Relaxed point defects in AlTlBeO4 (Pnma)

Each is one defect in a periodic cell, named by the atoms that it adds and removes. Nearby atoms may have rearranged, and its site needn't be the most stable one. Unless it was free, the lattice is the bulk crystal's, which may come from another functional.

Be in place of one O atom (Al16Be17O63Tl16, charge +2), loosely relaxed in r2SCAN:
112
Lattice="0 -5.8751 -9.2325 0 5.8751 -9.2325 10.6978 -5.8751 0" pbc="T T T"
O 6.873 -3.117 -17.295
Tl 2.357 -1.093 -16.58
Be 10.409 -5.688 -16.266
Al 5.278 -2.896 -16.206
Tl 8.096 -4.311 -15.894
O 0.808 0.971 -15.265
O 9.278 -6.053 -15.111
O 3.793 -2.703 -15.095
O 5.993 -1.5 -15.132
O 6.058 -4.397 -15.044
O 3.919 -0.173 -15.02
O 0.623 -1.592 -14.873
Be 4.494 -1.488 -14.237
Tl 2.968 -4.334 -13.982
Tl 7.696 -1.416 -13.758
Al 0.068 -0.105 -13.826
Be 6.147 -4.398 -13.469
O 10.134 -4.408 -12.918
O 9.923 -7.352 -12.77
O 1.552 2.734 -12.77
O 6.897 -5.679 -12.719
O 1.505 -3.154 -12.679
O 6.915 -3.121 -12.702
O 1.55 0.159 -12.731
O 4.753 -4.403 -12.581
O 4.589 -1.508 -12.643
Be 0.867 1.434 -11.956
Be 0.84 -4.427 -11.899
Al 5.378 -5.875 -11.556
Tl 2.452 -1.513 -11.621
Tl 8.33 -4.401 -11.468
Al 5.313 -2.968 -11.512
Al 5.328 -0.008 -11.532
Be 9.897 -7.33 -11.193
Be 9.833 -1.501 -11.179
O 6.013 -7.351 -10.544
O 6.142 -4.403 -10.463
O 5.932 -1.495 -10.519
O 9.22 -8.636 -10.365
O 3.891 -6.052 -10.419
O 9.212 -6.049 -10.404
O 3.831 -0.205 -10.383
O 9.094 -0.212 -10.429
O 0.763 1.474 -10.389
O 6.1 1.462 -10.437
O 0.71 -4.416 -10.301
O 3.799 -2.836 -10.316
O 9.215 -2.74 -10.31
O 0.641 -1.449 -10.308
O 0.608 4.448 -10.304
Be 4.594 -7.324 -9.62
Be 4.506 -1.516 -9.588
Al 0.055 -2.882 -9.296
Al 0.026 0.026 -9.262
Tl 2.987 1.484 -9.305
Al 0.116 2.9 -9.317
Tl 7.756 -7.343 -9.174
Tl 7.669 -1.472 -9.175
Tl 2.925 -4.553 -9.095
Be 6.193 -4.4 -8.887
Be 6.174 1.467 -8.87
O 9.98 -7.298 -8.181
O 10.112 -4.358 -8.221
O 10.121 -10.43 -8.142
O 4.718 -7.319 -8.059
O 6.913 -5.684 -8.08
O 6.904 -3.121 -8.065
O 1.52 0.203 -8.108
O 1.546 2.78 -8.128
O 1.376 -3.055 -7.991
O 4.631 -1.47 -8.017
O 10.191 -1.19 -8.015
O 6.889 0.194 -8.045
O 4.754 1.464 -7.964
O 4.81 -4.399 -7.944
Be 0.851 1.51 -7.304
Be 0.364 -3.748 -6.983
Tl 2.474 -1.412 -7.03
Al 5.408 -5.878 -6.92
Tl 8.33 -4.476 -6.873
Al 5.394 -2.946 -6.911
Al 5.344 -0.013 -6.944
Be 10.016 -7.331 -6.612
Be 9.949 -1.705 -6.509
O 9.737 -8.869 -6.062
O 5.991 -1.462 -5.899
O 9.188 -6.193 -5.761
O 6.156 -4.416 -5.825
O 3.858 -2.754 -5.794
O 3.865 -0.169 -5.769
O 9.155 -2.823 -5.742
O 0.72 1.444 -5.726
O 0.709 -1.424 -5.598
Be 4.557 -1.467 -4.982
Tl 3.005 -4.449 -4.732
Al 0.037 0.023 -4.634
Al 0.024 2.883 -4.599
Al 0.009 -2.816 -4.472
Tl 7.74 -1.488 -4.54
Be 6.151 -4.417 -4.253
O 10.08 -4.442 -3.573
O 9.89 -7.377 -3.519
O 6.849 -3.13 -3.465
O 1.524 0.185 -3.467
O 6.839 -5.684 -3.429
O 4.635 -1.473 -3.419
O 4.727 -4.412 -3.33
Tl 2.477 -1.445 -2.426
Tl 8.259 -4.356 -2.255
Al 5.354 -2.944 -2.315
O 3.854 -2.736 -1.176
Al 10.577 -5.826 -0.219

Be in place of one O atom (Al16Be17O63Tl16, charge +4), loosely relaxed in r2SCAN:
112
Lattice="0 -5.8751 -9.2325 0 5.8751 -9.2325 10.6978 -5.8751 0" pbc="T T T"
O 6.867 -3.079 -17.297
Be 10.399 -5.71 -16.322
Al 5.323 -2.918 -16.175
Tl 2.416 -1.53 -16.139
Tl 8.133 -4.295 -15.926
O 0.896 0.814 -15.418
O 9.3 -6.065 -15.119
O 5.974 -1.468 -15.142
O 6.11 -4.387 -15.047
O 3.871 -2.788 -14.974
O 3.815 -0.219 -15.044
O 0.616 -1.653 -14.85
Be 4.558 -1.491 -14.206
Tl 2.961 -4.43 -13.874
Tl 7.69 -1.385 -13.753
Al 0.051 -0.116 -13.839
Be 6.174 -4.397 -13.468
O 10.143 -4.418 -12.947
O 9.933 -7.366 -12.78
O 1.549 0.167 -12.777
O 1.538 2.729 -12.78
O 6.902 -5.675 -12.697
O 1.507 -3.169 -12.665
O 6.934 -3.101 -12.714
O 4.773 -4.382 -12.57
O 4.628 -1.458 -12.644
Be 0.867 1.431 -11.967
Be 0.839 -4.448 -11.891
Tl 2.445 -1.471 -11.665
Al 5.367 -5.843 -11.526
Tl 8.339 -4.409 -11.468
Al 5.37 -2.918 -11.545
Al 5.337 0.037 -11.543
Be 9.914 -7.344 -11.2
Be 9.804 -1.506 -11.188
O 5.949 -7.309 -10.49
O 6.12 -4.375 -10.458
O 5.962 -1.442 -10.534
O 9.238 -8.646 -10.376
O 9.223 -6.059 -10.401
O 3.852 -2.726 -10.4
O 3.836 -0.169 -10.411
O 9.072 -0.22 -10.44
O 0.774 1.475 -10.39
O 6.091 1.503 -10.441
O 3.809 -6.006 -10.35
O 0.786 -4.455 -10.276
O 9.198 -2.75 -10.305
O 0.665 -1.462 -10.317
O 0.592 4.438 -10.306
Be 4.518 -7.312 -9.584
Be 4.539 -1.441 -9.61
Tl 2.979 -4.328 -9.279
Al 0.054 -2.888 -9.293
Al 0.047 0.012 -9.269
Tl 3.002 1.482 -9.321
Al 0.101 2.892 -9.332
Tl 7.766 -7.327 -9.199
Tl 7.653 -1.475 -9.17
Be 6.169 -4.396 -8.89
Be 6.178 1.492 -8.873
O 10.124 -10.422 -8.19
O 10.033 -7.328 -8.184
O 10.12 -4.362 -8.221
O 6.847 -5.694 -8.087
O 6.875 -3.128 -8.063
O 1.541 0.222 -8.11
O 6.909 0.216 -8.05
O 1.546 2.803 -8.105
O 4.552 -7.336 -8.008
O 4.721 -4.392 -7.959
O 1.467 -3.113 -8.043
O 4.633 -1.449 -8.032
O 10.263 -1.182 -8.009
O 4.762 1.476 -7.952
Be 0.822 1.478 -7.285
Be 0.44 -3.817 -7.025
Tl 2.477 -1.385 -7.022
Al 5.345 -5.87 -6.938
Tl 8.304 -4.494 -6.888
Al 5.368 -2.93 -6.915
Al 5.366 -0.002 -6.938
Be 10.048 -7.358 -6.619
Be 9.927 -1.721 -6.516
O 9.843 -8.931 -6.091
O 5.988 -1.458 -5.895
O 9.177 -6.225 -5.786
O 6.077 -4.417 -5.839
O 3.84 -2.727 -5.79
O 3.883 -0.153 -5.767
O 9.14 -2.847 -5.749
O 0.712 1.431 -5.71
O 0.721 -1.419 -5.598
Be 4.559 -1.443 -4.967
Tl 3.007 -4.408 -4.731
Al 10.686 -3.035 -4.567
Al 0.017 0.01 -4.631
Al 0.004 -2.804 -4.465
Tl 7.744 -1.472 -4.55
Be 6.133 -4.371 -4.263
O 9.873 -7.381 -3.53
O 10.069 -4.466 -3.546
O 6.827 -3.09 -3.458
O 6.836 -5.634 -3.45
O 4.607 -1.424 -3.392
O 1.499 0.155 -3.447
O 4.713 -4.375 -3.335
Tl 2.446 -1.465 -2.42
Al 5.337 -2.903 -2.303
Tl 8.24 -4.342 -2.248
O 3.818 -2.709 -1.171
Al 10.543 -5.838 -0.25

Be in place of one O atom (Al16Be17O63Tl16, charge +3, atomic moments summing to 0.8 μB), loosely relaxed in r2SCAN:
112
Lattice="0 -5.8751 -9.2325 0 5.8751 -9.2325 10.6978 -5.8751 0" pbc="T T T"
O 6.872 -3.097 -17.294
Be 10.394 -5.699 -16.3
Tl 2.397 -1.324 -16.348
Al 5.299 -2.904 -16.19
Tl 8.115 -4.305 -15.907
O 0.842 0.883 -15.342
O 9.281 -6.062 -15.109
O 5.983 -1.482 -15.132
O 6.081 -4.386 -15.047
O 3.815 -2.732 -15.046
O 3.882 -0.174 -15.024
O 0.616 -1.629 -14.857
Be 4.524 -1.484 -14.223
Tl 2.958 -4.37 -13.933
Tl 7.694 -1.4 -13.755
Al 0.058 -0.113 -13.834
Be 6.161 -4.396 -13.47
O 10.138 -4.414 -12.934
O 9.929 -7.362 -12.774
O 1.55 0.161 -12.756
O 1.541 2.732 -12.775
O 6.899 -5.676 -12.711
O 1.504 -3.163 -12.67
O 6.926 -3.11 -12.71
O 4.763 -4.391 -12.579
O 4.608 -1.482 -12.644
Be 0.866 1.429 -11.964
Be 0.841 -4.441 -11.896
Tl 2.446 -1.493 -11.645
Al 5.373 -5.856 -11.542
Tl 8.337 -4.408 -11.471
Al 5.345 -2.943 -11.531
Al 5.332 0.017 -11.536
Be 9.907 -7.34 -11.196
Be 9.812 -1.504 -11.182
O 5.985 -7.327 -10.52
O 6.131 -4.389 -10.462
O 5.946 -1.467 -10.529
O 9.229 -8.643 -10.371
O 9.217 -6.056 -10.402
O 3.853 -6.032 -10.384
O 3.829 -2.777 -10.362
O 3.831 -0.186 -10.399
O 9.079 -0.218 -10.433
O 0.765 1.466 -10.393
O 6.098 1.484 -10.439
O 0.746 -4.44 -10.288
O 9.202 -2.748 -10.308
O 0.654 -1.461 -10.312
O 0.597 4.439 -10.304
Be 4.562 -7.319 -9.603
Be 4.524 -1.474 -9.6
Al 0.052 -2.888 -9.293
Al 0.039 0.012 -9.267
Tl 2.99 1.48 -9.318
Al 0.105 2.885 -9.332
Tl 7.767 -7.336 -9.186
Tl 2.957 -4.424 -9.198
Tl 7.661 -1.469 -9.173
Be 6.186 -4.396 -8.89
Be 6.177 1.482 -8.87
O 10.12 -10.424 -8.171
O 10.01 -7.32 -8.181
O 10.113 -4.368 -8.224
O 6.887 -5.685 -8.083
O 6.89 -3.12 -8.066
O 1.531 0.206 -8.108
O 1.538 2.771 -8.132
O 4.661 -7.322 -8.037
O 4.769 -4.393 -7.95
O 1.422 -3.087 -8.012
O 4.633 -1.456 -8.024
O 10.229 -1.182 -8.008
O 6.898 0.207 -8.046
O 4.757 1.472 -7.959
Be 0.83 1.485 -7.294
Be 0.396 -3.787 -7.001
Tl 2.473 -1.4 -7.023
Al 5.385 -5.869 -6.929
Tl 8.322 -4.483 -6.88
Al 5.382 -2.934 -6.913
Al 5.353 -0.004 -6.939
Be 10.031 -7.346 -6.613
Be 9.937 -1.715 -6.507
O 9.792 -8.904 -6.074
O 5.99 -1.456 -5.895
O 9.178 -6.213 -5.772
O 6.122 -4.411 -5.83
O 3.85 -2.736 -5.791
O 3.872 -0.157 -5.768
O 9.147 -2.841 -5.743
O 0.709 1.432 -5.718
O 0.713 -1.425 -5.596
Be 4.557 -1.45 -4.974
Tl 3.004 -4.417 -4.724
Al 0.026 0.014 -4.631
Al 0.005 2.857 -4.58
Al 0.002 -2.807 -4.463
Tl 7.748 -1.478 -4.547
Be 6.146 -4.389 -4.256
O 10.073 -4.458 -3.557
O 9.878 -7.378 -3.522
O 6.842 -3.107 -3.457
O 1.513 0.167 -3.457
O 6.838 -5.655 -3.436
O 4.621 -1.446 -3.405
O 4.723 -4.39 -3.331
Tl 2.459 -1.455 -2.424
Al 5.347 -2.92 -2.309
Tl 8.255 -4.351 -2.248
O 3.838 -2.721 -1.173
Al 10.556 -5.836 -0.237

Be in place of one Al atom (Al15Be17O64Tl16, charge -1), loosely relaxed in r2SCAN:
112
Lattice="0 -5.8751 -9.2325 0 5.8751 -9.2325 10.6978 -5.8751 0" pbc="T T T"
O 6.848 -3.129 -17.309
Tl 2.381 -1.445 -16.271
Al 5.347 -2.939 -16.162
Tl 8.335 -4.416 -16.14
O 6.088 -4.409 -15.065
O 5.968 -1.469 -15.131
O 9.166 -6.066 -14.985
O 3.833 -2.744 -15.032
O 3.837 -0.184 -15.018
O 0.726 1.448 -14.955
O 0.602 -1.467 -14.888
Be 4.534 -1.471 -14.221
Tl 2.95 -4.407 -13.958
Al 10.691 -5.878 -13.852
Al 10.695 -2.938 -13.845
Tl 7.755 -1.471 -13.766
Be 6.156 -4.41 -13.492
O 9.957 -7.342 -12.752
O 10.076 -4.406 -12.817
O 1.538 -3.095 -12.79
O 6.856 -5.691 -12.687
O 6.851 -3.127 -12.692
O 1.508 0.181 -12.702
O 1.509 2.752 -12.704
O 4.725 -4.412 -12.58
O 4.602 -1.474 -12.645
Be 0.846 -4.36 -11.93
Be 0.804 1.465 -11.903
Tl 2.383 -1.499 -11.6
Al 5.344 -5.883 -11.547
Tl 8.294 -4.392 -11.45
Al 5.341 -2.943 -11.543
Al 5.346 -0.009 -11.543
Be 9.89 -7.341 -11.175
Be 9.932 -1.425 -11.129
O 5.977 -7.353 -10.517
O 6.088 -4.411 -10.453
O 5.97 -1.475 -10.514
O 9.183 -8.618 -10.384
O 3.853 -6.071 -10.397
O 9.179 -6.055 -10.381
O 0.865 -4.202 -10.407
O 3.845 -2.762 -10.393
O 9.191 -2.752 -10.383
O 3.836 -0.195 -10.399
O 6.082 1.456 -10.443
O 0.611 -1.443 -10.259
O 9.231 -0.182 -10.311
O 0.745 1.465 -10.328
O 0.618 4.408 -10.217
Be 4.551 -7.35 -9.604
Be 4.544 -1.482 -9.599
Tl 2.854 -4.439 -9.35
Al 0.018 -2.993 -9.269
Tl 2.936 1.46 -9.319
Tl 7.758 -7.349 -9.152
Al 10.69 -5.881 -9.231
Al 10.696 -2.924 -9.223
Tl 7.778 -1.458 -9.158
Be 10.613 -0.172 -9.053
Be 6.133 -4.406 -8.878
Be 6.141 1.459 -8.87
O 10.073 -10.331 -8.243
O 10.072 -4.416 -8.205
O 9.941 -7.353 -8.135
O 1.433 -5.737 -8.126
O 6.847 -5.689 -8.079
O 1.487 -3.142 -8.053
O 6.844 -3.123 -8.082
O 9.927 -1.512 -8.114
O 1.504 0.172 -8.085
O 6.841 0.18 -8.072
O 1.51 2.73 -8.08
O 4.611 -7.346 -8.03
O 4.704 -4.41 -7.968
O 4.601 -1.474 -8.023
O 4.717 1.464 -7.954
Be 0.761 -4.456 -7.321
Be 0.801 1.455 -7.292
Tl 2.391 -1.497 -7.015
Al 5.339 -5.875 -6.935
Tl 8.289 -4.407 -6.857
Al 5.338 -2.944 -6.935
Al 5.348 -0.007 -6.926
Be 9.889 -7.349 -6.56
Be 9.873 -1.475 -6.555
O 5.966 -1.478 -5.895
O 9.183 -8.631 -5.755
O 9.184 -6.062 -5.76
O 6.09 -4.411 -5.831
O 3.839 -2.761 -5.777
O 9.175 -2.762 -5.753
O 3.837 -0.198 -5.786
O 0.729 1.455 -5.724
O 0.614 -1.471 -5.64
Be 4.537 -1.48 -4.979
Tl 2.935 -4.413 -4.698
Al 10.696 -2.938 -4.633
Al 0.002 0.002 -4.608
Tl 7.746 -1.483 -4.522
Be 6.165 -4.414 -4.251
O 10.093 -4.396 -3.589
O 9.964 -7.326 -3.498
O 6.862 -5.698 -3.45
O 1.526 0.197 -3.479
O 6.873 -3.143 -3.442
O 4.605 -1.478 -3.407
O 4.732 -4.414 -3.345
Al 5.351 -2.947 -2.311
Tl 2.352 -1.455 -2.325
Tl 8.335 -4.452 -2.186
O 3.844 -2.761 -1.164

Be in place of one Tl atom (Al16Be17O64Tl15, charge -1), loosely relaxed in r2SCAN:
112
Lattice="0 -5.8751 -9.2325 0 5.8751 -9.2325 10.6978 -5.8751 0" pbc="T T T"
O 6.814 -3.126 -17.303
Tl 2.405 -1.385 -16.178
Tl 8.294 -4.408 -16.088
Al 5.317 -2.926 -16.138
O 5.957 -1.453 -15.125
O 9.146 -6.078 -15
O 6.036 -4.409 -15.047
O 3.803 -2.667 -14.985
O 0.603 1.467 -14.989
O 0.6 -1.468 -14.893
O 3.918 0.035 -14.875
Be 4.543 -1.37 -14.186
Tl 2.936 -4.41 -13.945
Al 0.049 0.044 -13.881
Tl 7.756 -1.478 -13.761
Be 6.131 -4.408 -13.477
O 9.937 -7.364 -12.759
O 10.078 -4.408 -12.82
O 6.843 -5.688 -12.682
O 1.506 -3.128 -12.713
O 6.843 -3.128 -12.682
O 1.5 0.176 -12.739
O 1.498 2.758 -12.738
O 4.706 -4.408 -12.576
O 4.63 -1.46 -12.625
Be 0.897 1.467 -11.958
Be 0.812 -4.408 -11.912
Tl 2.386 -1.407 -11.678
Al 5.319 0.001 -11.56
Al 5.332 -5.881 -11.536
Tl 8.319 -4.408 -11.493
Al 5.332 -2.936 -11.536
Be 9.893 -7.339 -11.187
Be 9.893 -1.477 -11.187
O 5.951 -7.345 -10.496
O 5.951 -1.472 -10.496
O 6.034 1.467 -10.469
O 9.175 -8.624 -10.384
O 3.803 -6.078 -10.415
O 9.19 -6.06 -10.379
O 6.06 -4.409 -10.449
O 9.191 -2.756 -10.379
O 3.803 -2.738 -10.415
O 3.842 -0.176 -10.39
O 9.175 -0.192 -10.384
O 0.734 -4.408 -10.338
O 0.612 -1.478 -10.264
O 0.771 1.467 -10.34
O 0.612 4.412 -10.264
Be 4.509 -7.346 -9.594
Be 4.509 -1.471 -9.594
Tl 2.942 -4.408 -9.336
Tl 2.911 1.466 -9.309
Al 10.692 -8.812 -9.244
Tl 7.742 -7.351 -9.158
Tl 7.742 -1.467 -9.158
Al 0.022 -0.009 -9.239
Al 0.021 2.942 -9.238
Be 6.149 -4.408 -8.881
Be 6.102 1.466 -8.872
O 10.054 -10.283 -8.242
O 10.095 -4.409 -8.22
O 9.936 -7.351 -8.14
O 1.498 -5.684 -8.092
O 6.854 -5.691 -8.08
O 1.497 -3.132 -8.092
O 6.854 -3.126 -8.08
O 9.936 -1.465 -8.14
O 1.515 0.159 -8.067
O 6.815 0.184 -8.071
O 1.515 2.774 -8.067
O 4.564 -7.308 -7.998
O 4.736 -4.408 -7.957
O 4.564 -1.509 -7.998
O 4.685 1.466 -7.926
Be 0.787 -4.408 -7.273
Be 0.824 1.467 -7.292
Al 5.354 -5.856 -6.911
Tl 8.323 -4.407 -6.879
Al 5.354 -2.961 -6.911
Tl 2.404 -1.555 -6.946
Al 5.317 -0.017 -6.906
Be 9.876 -7.346 -6.564
Be 9.876 -1.47 -6.564
O 5.958 -1.49 -5.893
O 9.146 -8.613 -5.767
O 9.187 -6.055 -5.768
O 6.183 -4.409 -5.837
O 9.188 -2.761 -5.768
O 3.804 -0.276 -5.752
O 0.6 -1.473 -5.661
O 0.743 1.467 -5.717
O 3.917 -2.977 -5.643
Be 4.542 -1.572 -4.953
Be 3.844 -4.409 -4.856
Al 10.692 -5.881 -4.614
Al 0.048 -2.985 -4.648
Al 10.692 -2.935 -4.614
Tl 7.757 -1.464 -4.528
Be 6.225 -4.408 -4.262
O 10.071 -4.409 -3.589
O 9.936 -7.327 -3.526
O 4.689 -4.408 -3.478
O 1.506 0.186 -3.48
O 6.859 -5.689 -3.443
O 6.859 -3.128 -3.444
O 4.629 -1.481 -3.392
Tl 2.386 -1.535 -2.446
Al 5.319 -2.942 -2.328
Tl 8.3 -4.407 -2.222
O 3.842 -2.765 -1.158
Al 10.693 -5.879 -0.011

Al in place of one O atom (Al17Be16O63Tl16, charge +1), relaxed in r2SCAN:
112
Lattice="0 -5.8751 -9.2325 0 5.8751 -9.2325 10.6978 -5.8751 0" pbc="T T T"
O 6.913 -3.126 -17.278
O 1.165 -0.073 -16.634
Al 5.308 -2.899 -16.235
Tl 8.253 -4.41 -15.95
Al 2.151 -1.512 -15.657
O 3.602 -0.348 -15.247
O 6.049 -4.335 -15.103
O 3.57 -2.697 -15.132
O 5.836 -1.471 -15.148
O 9.344 -6.029 -14.877
O 0.736 -1.543 -14.589
Be 4.407 -1.453 -14.301
Tl 2.945 -4.391 -13.885
Tl 7.66 -1.412 -13.838
Al 10.685 -8.875 -13.686
Al 10.568 -2.74 -13.553
Al 10.603 -6.042 -13.506
Be 6.185 -4.331 -13.545
O 6.959 -5.619 -12.796
O 10.083 -4.381 -12.819
O 6.889 -3.081 -12.731
O 4.538 -1.463 -12.723
O 9.88 -7.435 -12.591
O 4.79 -4.368 -12.642
O 1.506 -3.185 -12.531
O 1.38 0.192 -12.508
O 1.344 2.849 -12.507
Be 0.84 1.519 -11.769
Al 5.506 -5.857 -11.671
Be 0.801 -4.464 -11.747
Al 5.37 -2.887 -11.621
Tl 2.398 -1.427 -11.616
Al 5.285 0.04 -11.642
Tl 8.298 -4.388 -11.408
Be 9.821 -1.417 -11.068
Be 9.901 -7.364 -11.024
O 6.156 -7.371 -10.675
O 4.054 -6.039 -10.628
O 5.954 -1.424 -10.599
O 6.169 -4.38 -10.494
O 3.883 -2.699 -10.456
O 6.124 1.486 -10.474
O 3.843 -0.144 -10.425
O 9.201 -8.639 -10.258
O 9.258 -6.02 -10.294
O 9.166 -2.751 -10.323
O 9.079 -0.156 -10.277
O 0.689 -4.478 -10.158
O 0.793 1.553 -10.167
O 0.661 -1.474 -10.137
O 0.51 4.448 -10.101
Be 4.841 -7.348 -9.769
Be 4.561 -1.408 -9.65
Tl 3.016 -4.317 -9.458
Tl 2.962 1.494 -9.32
Tl 7.63 -1.47 -9.161
Tl 7.783 -7.333 -9.094
Al 0.003 -2.926 -9.127
Al 10.596 -2.898 -9.093
Al 0.037 0.018 -9.113
Al 10.462 -0.011 -9.064
Tl 2.509 -6.96 -8.985
Be 6.189 -4.415 -8.906
Be 6.205 1.501 -8.893
O 4.824 -7.358 -8.189
O 10.052 -10.248 -8.06
O 6.891 -5.673 -8.074
O 10.119 -4.371 -8.075
O 6.861 -3.141 -8.08
O 4.628 -1.424 -8.084
O 6.873 0.232 -8.06
O 10.026 -7.324 -8.03
O 4.736 -4.406 -8.034
O 1.528 -3.204 -8.002
O 9.761 -1.487 -8.031
O 1.565 0.281 -7.98
O 4.731 1.509 -8.014
O 1.49 3.016 -7.747
Be 0.808 -4.464 -7.33
Be 0.832 1.552 -7.151
Al 5.27 -5.895 -6.999
Al 5.341 -2.932 -6.987
Tl 2.407 -1.447 -6.971
Al 5.342 0.03 -6.981
Tl 8.268 -4.387 -6.788
Be 9.934 -7.346 -6.47
Be 9.901 -1.448 -6.472
O 6.027 -1.434 -5.986
O 6.026 -4.451 -5.894
O 3.9 -2.685 -5.854
O 3.871 -0.137 -5.791
O 9.258 -8.644 -5.668
O 9.185 -6.054 -5.709
O 9.239 -2.749 -5.672
O 0.726 1.466 -5.586
O 0.629 -1.455 -5.503
Tl 2.453 -4.35 -5.204
Be 4.619 -1.46 -5.089
Tl 7.723 -1.496 -4.567
Al 10.673 -5.843 -4.525
Be 6.062 -4.436 -4.324
O 6.888 -3.178 -3.557
O 6.816 -5.681 -3.501
O 10.069 -4.433 -3.45
O 4.752 -1.476 -3.53
O 9.848 -7.23 -3.398
O 4.687 -4.393 -3.417
O 1.503 0.176 -3.38
Tl 2.656 -1.505 -2.728
Al 5.406 -2.996 -2.424
Tl 8.241 -4.385 -2.199
O 3.94 -2.743 -1.236

Al in place of one O atom (Al17Be16O63Tl16, charge +3), loosely relaxed in r2SCAN:
112
Lattice="0 -5.8751 -9.2325 0 5.8751 -9.2325 10.6978 -5.8751 0" pbc="T T T"
O 6.779 -3.116 -17.313
Al 5.208 -2.953 -16.182
Tl 2.085 -0.555 -16.158
Tl 8.198 -4.411 -16.042
O 5.903 -1.464 -15.23
O 6.04 -4.406 -15.085
O 9.161 -6.036 -15.001
O 3.772 -2.682 -15.047
O 3.907 -0.091 -14.914
O 0.725 1.463 -14.917
O 0.571 -1.431 -14.827
Be 4.476 -1.481 -14.238
Tl 2.938 -4.31 -14.01
Tl 7.661 -1.483 -13.885
Al 10.681 -8.798 -13.847
Al 10.623 -5.878 -13.783
Al 10.64 -2.916 -13.812
Be 6.133 -4.419 -13.513
O 10.046 -4.393 -12.789
O 9.911 -7.331 -12.723
O 6.842 -5.697 -12.718
O 1.474 -3.119 -12.689
O 6.879 -3.142 -12.713
O 4.632 -1.498 -12.658
O 1.489 0.205 -12.69
O 1.445 2.77 -12.682
O 4.711 -4.426 -12.579
Be 0.81 -4.401 -11.91
Be 0.783 1.468 -11.875
Tl 2.418 -1.492 -11.676
Al 5.366 -5.863 -11.579
Al 5.353 -2.958 -11.578
Al 5.397 -0.045 -11.573
Tl 8.272 -4.434 -11.441
Be 9.558 -1.483 -11.342
Be 9.889 -7.344 -11.157
O 5.993 -7.356 -10.533
O 6.099 -4.437 -10.457
O 6.022 -1.511 -10.526
O 3.896 -0.285 -10.463
O 9.236 -0.219 -10.463
O 6.084 1.464 -10.45
O 9.219 -8.66 -10.353
O 3.86 -2.788 -10.41
O 9.312 -2.719 -10.413
O 3.649 3.114 -10.363
O 3.813 -6.108 -10.34
O 9.183 -6.064 -10.331
O 0.8 -4.462 -10.292
O 0.646 -1.47 -10.26
O 0.772 1.461 -10.307
O 1.133 4.498 -9.914
Be 4.779 -7.21 -9.606
Be 4.586 -1.534 -9.611
Tl 2.969 -4.37 -9.291
Al 0.04 -2.938 -9.268
Tl 2.956 1.172 -9.337
Al 0.006 -0.005 -9.214
Al 0.052 2.933 -9.226
Tl 7.795 -7.369 -9.082
Tl 7.757 -1.489 -9.124
Al 2.69 3.959 -9.035
Be 6.153 -4.429 -8.88
Be 6.133 1.458 -8.883
O 10.158 -10.365 -8.182
O 4.35 -7.487 -8.154
O 10.133 -4.358 -8.192
O 10.012 -1.43 -8.166
O 9.975 -7.374 -8.136
O 6.794 -5.723 -8.071
O 6.868 -3.15 -8.085
O 6.858 0.18 -8.089
O 1.678 2.782 -8.135
O 1.497 -3.158 -8.044
O 4.603 -1.488 -8.033
O 1.487 0.158 -8.037
O 4.693 1.419 -7.983
O 4.725 -4.401 -7.936
Be 0.864 1.51 -7.28
Be 0.559 -4.064 -7.146
Tl 8.318 -4.392 -6.872
Al 5.356 -2.916 -6.924
Tl 2.412 -1.466 -6.947
Al 5.328 -0.009 -6.93
Al 5.38 -5.765 -6.811
Be 9.886 -7.339 -6.569
Be 9.877 -1.441 -6.556
O 5.965 -1.461 -5.902
O 9.192 -8.646 -5.804
O 9.158 -6.067 -5.795
O 6.132 -4.36 -5.816
O 3.842 -2.753 -5.756
O 9.18 -2.728 -5.78
O 3.83 -0.186 -5.755
O 0.719 1.503 -5.723
O 0.6 -1.472 -5.64
Be 4.564 -1.462 -4.988
Al 10.664 -5.837 -4.66
Tl 2.97 -4.347 -4.565
Tl 7.743 -1.475 -4.547
Be 6.172 -4.386 -4.246
O 9.91 -7.333 -3.568
O 10.063 -4.399 -3.582
O 6.881 -5.692 -3.477
O 1.482 0.236 -3.53
O 6.837 -3.108 -3.446
O 4.601 -1.488 -3.39
O 4.745 -4.406 -3.3
Tl 2.455 -1.395 -2.676
Tl 8.279 -4.362 -2.262
Al 5.352 -2.964 -2.28
Al 10.62 -5.88 -0.089
